Relaxed structures: P63/mmc AlTi4N3(0001) on Fm-3m Cu(111)

9 cells of AlTi4N3(0001) on 13 of Cu(111), with [2-1-10] along [3-41]; the film is strained by +1.8% and +1.8% in the plane and −1.1% along its normal. The learned potential PET-MAD placed the film on the substrate, for up to three pairs of terminations. DFT then relaxed up to 6 Å on each side of the interface, with the rest of the substrate held and the rest of the film rigid, and the same atoms of each slab alone.

The interface (9 Al, 78 Cu, 27 N and 36 Ti atoms), relaxed in r2SCAN+rVV10:
150
Lattice="-2.5239 8.7432 0 -6.3098 -6.5574 0 0 0 35.84" pbc="T T F"
Cu -6.309 -3.648 7.077
Cu -3.785 -3.648 7.077
Cu -7.571 -1.462 7.077
Cu -5.047 -1.462 7.077
Cu -2.523 -1.462 7.077
Cu -6.309 0.724 7.077
Cu -3.785 0.724 7.077
Cu -1.261 0.724 7.077
Cu -7.571 2.909 7.077
Cu -5.047 2.909 7.077
Cu -2.523 2.909 7.077
Cu -3.785 5.095 7.077
Cu -2.523 7.281 7.077
Cu -6.31 -5.106 9.105
Cu -5.048 -2.92 9.105
Cu -6.31 -0.734 9.105
Cu -3.786 -0.734 9.105
Cu -1.262 -0.734 9.105
Cu -7.572 1.452 9.105
Cu -5.048 1.452 9.105
Cu -2.524 1.452 9.105
Cu -6.31 3.638 9.105
Cu -3.786 3.638 9.105
Cu -1.262 3.638 9.105
Cu -5.048 5.823 9.105
Cu -2.524 5.823 9.105
Cu -5.043 -4.369 11.137
Cu -6.305 -2.184 11.137
Cu -3.781 -2.184 11.137
Cu -7.567 0.002 11.137
Cu -5.043 0.002 11.137
Cu -2.519 0.002 11.137
Cu -8.829 2.188 11.137
Cu -6.305 2.188 11.137
Cu -3.781 2.188 11.137
Cu -1.257 2.188 11.137
Cu -5.043 4.374 11.137
Cu -2.519 4.374 11.137
Cu -3.781 6.559 11.137
Cu -6.304 -3.643 13.164
Cu -3.774 -3.636 13.177
Cu -7.583 -1.449 13.171
Cu -5.04 -1.43 13.163
Cu -2.517 -1.437 13.209
Cu -6.304 0.749 13.188
Cu -1.254 0.738 13.207
Cu -3.78 0.756 13.193
Cu -7.557 2.912 13.19
Cu -5.046 2.924 13.193
Cu -2.54 2.918 13.18
Cu -3.798 5.109 13.2
Cu -2.52 7.292 13.214
Cu -5.024 -2.868 15.149
Cu -6.228 -5.103 15.225
Cu -6.347 -0.704 15.178
Cu -3.802 -0.629 15.232
Cu -1.275 3.611 15.156
Cu -6.273 3.666 15.245
Cu -1.246 -0.697 15.282
Cu -7.554 1.441 15.285
Cu -5.055 1.494 15.271
Cu -2.5 1.491 15.274
Cu -3.803 3.638 15.262
Cu -2.58 5.797 15.252
Cu -5.08 5.88 15.272
Cu -6.35 -2.216 17.085
Cu -4.837 -4.147 17.262
Cu -3.895 -1.909 17.275
Cu -7.768 -0.165 17.331
Cu -5.344 0.073 17.316
Cu -1.023 2.095 17.284
Cu -2.459 4.121 17.307
Cu -2.507 0.081 17.361
Cu -3.814 2.1 17.38
Cu -8.738 2.152 17.37
Cu -6.329 2.321 17.372
Cu -4.923 4.457 17.358
Cu -3.879 6.615 17.373
Ti -5.435 -4.998 19.515
Ti -3.285 -2.805 19.511
Ti -6.252 -2.014 19.496
Ti -1.212 -0.587 19.544
Ti -4.14 0.157 19.519
Ti -7.088 0.901 19.526
Ti -2.097 2.324 19.516
Ti -4.998 3.055 19.524
Ti -2.912 5.263 19.51
N -6.688 -3.741 20.587
N -4.567 -1.565 20.6
N -7.523 -0.823 20.608
N -2.474 0.629 20.637
N -5.412 1.356 20.633
N -8.365 2.077 20.645
N -3.322 3.552 20.629
N -6.274 4.26 20.621
N -4.161 6.455 20.639
Ti -5.007 -3.259 21.799
Ti -2.9 -1.079 21.816
Ti -5.837 -0.353 21.814
Ti -0.795 1.115 21.82
Ti -3.736 1.839 21.826
Ti -6.684 2.567 21.825
Ti -1.628 4.033 21.803
Ti -4.581 4.757 21.82
Ti -2.472 6.937 21.818
N -5.421 -4.957 23.064
N -3.321 -2.776 23.063
N -6.261 -2.049 23.058
N -1.214 -0.589 23.067
N -4.159 0.139 23.066
N -7.1 0.866 23.067
N -2.053 2.33 23.064
N -5 3.056 23.069
N -2.895 5.237 23.065
Ti -6.682 -3.745 24.291
Ti -4.579 -1.559 24.291
Ti -7.524 -0.83 24.291
Ti -2.476 0.627 24.291
Ti -5.42 1.355 24.291
Ti -8.365 2.084 24.291
Ti -3.317 3.541 24.291
Ti -6.262 4.27 24.291
Ti -4.158 6.456 24.291
N -4.998 -3.259 25.474
N -2.895 -1.073 25.474
N -5.839 -0.345 25.474
N -0.791 1.113 25.474
N -3.736 1.841 25.474
N -6.681 2.57 25.474
N -1.633 4.027 25.474
N -4.577 4.756 25.474
N -2.474 6.941 25.474
Ti -5.419 -4.958 26.605
Ti -3.316 -2.773 26.605
Ti -6.261 -2.044 26.605
Ti -1.213 -0.587 26.605
Ti -4.157 0.142 26.605
Ti -7.102 0.87 26.605
Ti -2.054 2.328 26.605
Ti -4.998 3.056 26.605
Ti -2.895 5.242 26.605
Al -6.679 -3.746 28.811
Al -4.576 -1.56 28.811
Al -7.521 -0.832 28.811
Al -2.473 0.626 28.811
Al -5.417 1.354 28.811
Al -8.362 2.083 28.811
Al -3.314 3.54 28.811
Al -6.259 4.269 28.811
Al -4.155 6.454 28.811

The strained slab of P63/mmc AlTi4N3(0001) alone (9 Al, 27 N and 36 Ti atoms), relaxed in r2SCAN+rVV10:
72
Lattice="-2.5239 8.7432 0 -6.3098 -6.5574 0 0 0 22.4" pbc="T T F"
Ti -5.415 -4.955 6.559
Ti -3.312 -2.769 6.559
Ti -6.256 -2.04 6.559
Ti -1.208 -0.583 6.559
Ti -4.153 0.145 6.559
Ti -7.098 0.874 6.559
Ti -2.05 2.331 6.559
Ti -4.994 3.06 6.559
Ti -2.891 5.246 6.559
N -6.678 -3.742 7.645
N -4.574 -1.557 7.645
N -7.519 -0.828 7.645
N -2.471 0.629 7.645
N -5.416 1.358 7.645
N -8.36 2.086 7.645
N -3.312 3.544 7.645
N -6.257 4.272 7.645
N -4.154 6.458 7.645
Ti -4.995 -3.255 8.853
Ti -2.891 -1.069 8.853
Ti -5.836 -0.341 8.853
Ti -0.788 1.116 8.853
Ti -3.733 1.845 8.853
Ti -6.677 2.574 8.853
Ti -1.629 4.031 8.853
Ti -4.574 4.759 8.853
Ti -2.471 6.945 8.853
N -5.416 -4.958 10.101
N -3.313 -2.773 10.101
N -6.258 -2.044 10.101
N -1.21 -0.587 10.101
N -4.154 0.142 10.101
N -7.099 0.87 10.101
N -2.051 2.328 10.101
N -4.996 3.056 10.101
N -2.892 5.242 10.101
Ti -6.679 -3.742 11.32
Ti -4.575 -1.556 11.32
Ti -7.52 -0.828 11.32
Ti -2.472 0.629 11.32
Ti -5.417 1.358 11.32
Ti -8.361 2.087 11.32
Ti -3.313 3.544 11.32
Ti -6.258 4.272 11.32
Ti -4.155 6.458 11.32
N -4.994 -3.256 12.503
N -2.891 -1.071 12.503
N -5.835 -0.342 12.503
N -0.788 1.115 12.503
N -3.732 1.844 12.503
N -6.677 2.572 12.503
N -1.629 4.03 12.503
N -4.574 4.758 12.503
N -2.47 6.944 12.503
Ti -5.416 -4.956 13.634
Ti -3.312 -2.77 13.634
Ti -6.257 -2.041 13.634
Ti -1.209 -0.584 13.634
Ti -4.154 0.144 13.634
Ti -7.098 0.873 13.634
Ti -2.05 2.33 13.634
Ti -4.995 3.059 13.634
Ti -2.892 5.244 13.634
Al -6.676 -3.743 15.841
Al -4.572 -1.558 15.841
Al -7.517 -0.829 15.841
Al -2.469 0.628 15.841
Al -5.413 1.357 15.841
Al -8.358 2.085 15.841
Al -3.31 3.543 15.841
Al -6.255 4.271 15.841
Al -4.152 6.457 15.841

The interface (9 Al, 78 Cu, 27 N and 36 Ti atoms), relaxed in r2SCAN+rVV10:
150
Lattice="-2.5239 8.7432 0 -6.3098 -6.5574 0 0 0 34.56" pbc="T T F"
Cu -6.309 -3.648 6.509
Cu -3.785 -3.648 6.509
Cu -7.571 -1.462 6.509
Cu -5.047 -1.462 6.509
Cu -2.523 -1.462 6.509
Cu -6.309 0.724 6.509
Cu -3.785 0.724 6.509
Cu -1.261 0.724 6.509
Cu -7.571 2.909 6.509
Cu -5.047 2.909 6.509
Cu -2.523 2.909 6.509
Cu -3.785 5.095 6.509
Cu -2.523 7.281 6.509
Cu -6.31 -5.106 8.536
Cu -5.048 -2.92 8.536
Cu -6.31 -0.734 8.536
Cu -3.786 -0.734 8.536
Cu -1.262 -0.734 8.536
Cu -7.572 1.452 8.536
Cu -5.048 1.452 8.536
Cu -2.524 1.452 8.536
Cu -6.31 3.638 8.536
Cu -3.786 3.638 8.536
Cu -1.262 3.638 8.536
Cu -5.048 5.823 8.536
Cu -2.524 5.823 8.536
Cu -5.043 -4.369 10.569
Cu -6.305 -2.184 10.569
Cu -3.781 -2.184 10.569
Cu -7.567 0.002 10.569
Cu -5.043 0.002 10.569
Cu -2.519 0.002 10.569
Cu -8.829 2.188 10.569
Cu -6.305 2.188 10.569
Cu -3.781 2.188 10.569
Cu -1.257 2.188 10.569
Cu -5.043 4.374 10.569
Cu -2.519 4.374 10.569
Cu -3.781 6.559 10.569
Cu -6.297 -3.627 12.622
Cu -5.051 -1.453 12.632
Cu -2.528 -1.466 12.625
Cu -7.567 -1.435 12.603
Cu -6.319 0.738 12.604
Cu -3.796 0.735 12.598
Cu -1.254 0.731 12.598
Cu -7.569 2.922 12.632
Cu -5.061 2.934 12.627
Cu -2.524 2.94 12.596
Cu -3.792 5.114 12.633
Cu -2.52 7.285 12.604
Cu -3.788 -3.636 12.667
Cu -6.311 -5.048 14.65
Cu -1.227 -0.73 14.619
Cu -5.088 1.453 14.625
Cu -2.525 1.479 14.572
Cu -1.269 3.71 14.619
Cu -5.041 -2.862 14.744
Cu -6.313 -0.691 14.669
Cu -3.762 -0.719 14.651
Cu -7.591 1.468 14.669
Cu -3.82 3.649 14.655
Cu -6.348 3.659 14.748
Cu -5.039 5.825 14.746
Cu -2.519 5.837 14.67
Cu -2.418 0.053 16.591
Cu -3.822 2.097 16.592
Cu -1.342 2.291 16.587
Cu -6.294 -6.416 16.714
Cu -4.962 -0.053 16.718
Cu -2.645 4.346 16.717
Cu -6.38 -2.107 16.764
Cu -7.582 0.024 16.804
Cu -6.328 2.126 16.764
Cu -3.718 6.607 16.766
Cu -5.129 -4.246 16.867
Cu -3.671 -2.145 16.864
Cu -5.107 4.28 16.866
Al -3.173 -0.282 18.824
Al -5.979 0.581 18.843
Al -0.695 1.801 18.824
Al -3.737 2.912 18.826
Al -1.595 4.907 18.845
Al -2.57 7.693 18.844
Al -5.084 -2.478 18.872
Al -6.665 3.428 18.873
Al -4.688 5.665 18.874
Ti -1.281 0.252 21.026
Ti -4.221 1.014 21.026
Ti -7.169 1.731 21.049
Ti -2.092 3.181 21.027
Ti -5.468 -4.11 21.06
Ti -3.384 -1.923 21.061
Ti -6.31 -1.183 21.052
Ti -5.054 3.922 21.061
Ti -2.955 6.086 21.051
N -2.532 1.483 22.145
N -5.908 -5.808 22.166
N -3.794 -3.618 22.184
N -6.735 -2.888 22.165
N -1.693 -1.435 22.165
N -4.635 -0.691 22.165
N -7.581 0.025 22.169
N -5.479 2.215 22.165
N -3.364 4.39 22.167
Ti -5.057 -2.401 23.368
Ti -2.954 -0.21 23.355
Ti -5.896 0.517 23.362
Ti -0.854 1.967 23.355
Ti -3.79 2.697 23.357
Ti -6.74 3.427 23.368
Ti -1.689 4.881 23.363
Ti -4.635 5.614 23.369
Ti -2.535 7.8 23.362
N -5.477 -4.103 24.595
N -3.373 -1.917 24.595
N -6.318 -1.189 24.595
N -1.27 0.269 24.595
N -4.215 0.997 24.595
N -7.159 1.726 24.595
N -2.111 3.183 24.595
N -5.056 3.912 24.595
N -2.953 6.097 24.595
Ti -5.9 -5.805 25.819
Ti -3.797 -3.62 25.819
Ti -6.742 -2.891 25.819
Ti -1.694 -1.434 25.819
Ti -4.638 -0.705 25.819
Ti -7.583 0.023 25.819
Ti -2.535 1.481 25.819
Ti -5.48 2.209 25.819
Ti -3.376 4.395 25.819
N -5.058 -2.405 27.031
N -2.955 -0.219 27.031
N -5.899 0.509 27.031
N -0.851 1.966 27.031
N -3.796 2.695 27.031
N -6.741 3.423 27.031
N -1.693 4.881 27.031
N -4.637 5.609 27.031
N -2.534 7.795 27.031
Ti -5.474 -4.108 28.125
Ti -3.37 -1.922 28.125
Ti -6.315 -1.194 28.125
Ti -1.267 0.264 28.125
Ti -4.212 0.992 28.125
Ti -7.156 1.721 28.125
Ti -2.108 3.178 28.125
Ti -5.053 3.907 28.125
Ti -2.95 6.092 28.125

The strained slab of P63/mmc AlTi4N3(0001) alone (9 Al, 27 N and 36 Ti atoms), relaxed in r2SCAN+rVV10:
72
Lattice="-2.5239 8.7432 0 -6.3098 -6.5574 0 0 0 22.4" pbc="T T F"
Al -5.056 -2.416 6.557
Al -2.954 -0.23 6.557
Al -5.898 0.5 6.557
Al -0.85 1.956 6.558
Al -3.795 2.686 6.557
Al -6.74 3.414 6.558
Al -1.691 4.871 6.557
Al -4.636 5.599 6.558
Al -2.533 7.785 6.557
Ti -5.477 -4.109 8.748
Ti -3.373 -1.923 8.747
Ti -6.318 -1.195 8.747
Ti -1.27 0.262 8.747
Ti -4.215 0.991 8.747
Ti -7.159 1.72 8.747
Ti -2.111 3.177 8.747
Ti -5.056 3.905 8.747
Ti -2.953 6.091 8.747
N -5.898 -5.811 9.89
N -3.795 -3.625 9.89
N -6.74 -2.896 9.89
N -1.692 -1.439 9.89
N -4.636 -0.71 9.89
N -7.581 0.018 9.89
N -2.533 1.475 9.89
N -5.478 2.204 9.89
N -3.374 4.39 9.89
Ti -5.059 -2.413 11.089
Ti -2.955 -0.227 11.089
Ti -5.9 0.502 11.088
Ti -0.852 1.959 11.089
Ti -3.797 2.688 11.089
Ti -6.741 3.416 11.089
Ti -1.693 4.873 11.089
Ti -4.638 5.602 11.089
Ti -2.535 7.787 11.089
N -5.478 -4.111 12.309
N -3.375 -1.925 12.309
N -6.319 -1.196 12.309
N -1.271 0.261 12.309
N -4.216 0.989 12.309
N -7.161 1.718 12.309
N -2.113 3.175 12.309
N -5.057 3.904 12.309
N -2.954 6.089 12.309
Ti -5.902 -5.813 13.534
Ti -3.798 -3.627 13.534
Ti -6.743 -2.899 13.534
Ti -1.695 -1.442 13.534
Ti -4.64 -0.713 13.534
Ti -7.584 0.016 13.534
Ti -2.536 1.473 13.534
Ti -5.481 2.201 13.534
Ti -3.378 4.387 13.534
N -5.059 -2.413 14.745
N -2.956 -0.227 14.745
N -5.901 0.501 14.745
N -0.853 1.958 14.745
N -3.797 2.687 14.745
N -6.742 3.416 14.745
N -1.694 4.873 14.745
N -4.639 5.601 14.745
N -2.535 7.787 14.745
Ti -5.475 -4.116 15.839
Ti -3.372 -1.93 15.839
Ti -6.316 -1.201 15.839
Ti -1.268 0.256 15.839
Ti -4.213 0.984 15.839
Ti -7.158 1.713 15.839
Ti -2.11 3.17 15.839
Ti -5.054 3.899 15.839
Ti -2.951 6.085 15.839
